Relaxed crystal structures

Ti4Al2CO (P-3m1), relaxed in HSE06:
{"group": "P-3m1", "cell": {"a": 2.982, "c": 13.723}, "sites": [["Ti", "2d", "1/3", "2/3", 0.084], ["Ti", "2d", "1/3", "2/3", 0.4093], ["Al", "2d", "1/3", "2/3", 0.7486], ["C", "1a", 0, 0, 0], ["O", "1b", 0, 0, 0.5]]}
